Relaxed crystal structures

Cs2PbBr4 (I4/mmm), relaxed in r2SCAN:
{"group": "I4/mmm", "cell": {"a": 5.906, "c": 18.23}, "sites": [["Cs", "4e", 0, 0, 0.3609], ["Pb", "2a", 0, 0, 0], ["Br", "4c", 0, 0.5, 0], ["Br", "4e", 0, 0, 0.1649]]}

Tl2MgBr4 (I4/mmm), relaxed in r2SCAN:
{"group": "I4/mmm", "cell": {"a": 5.261, "c": 16.537}, "sites": [["Tl", "4e", 0, 0, 0.3587], ["Mg", "2a", 0, 0, 0], ["Br", "4c", 0, 0.5, 0], ["Br", "4e", 0, 0, 0.1615]]}

K4OBr2 (I4/mmm), relaxed in r2SCAN:
{"group": "I4/mmm", "cell": {"a": 5.151, "c": 16.542}, "sites": [["Br", "4e", 0, 0, 0.356], ["O", "2a", 0, 0, 0], ["K", "4c", 0, 0.5, 0], ["K", "4e", 0, 0, 0.1546]]}
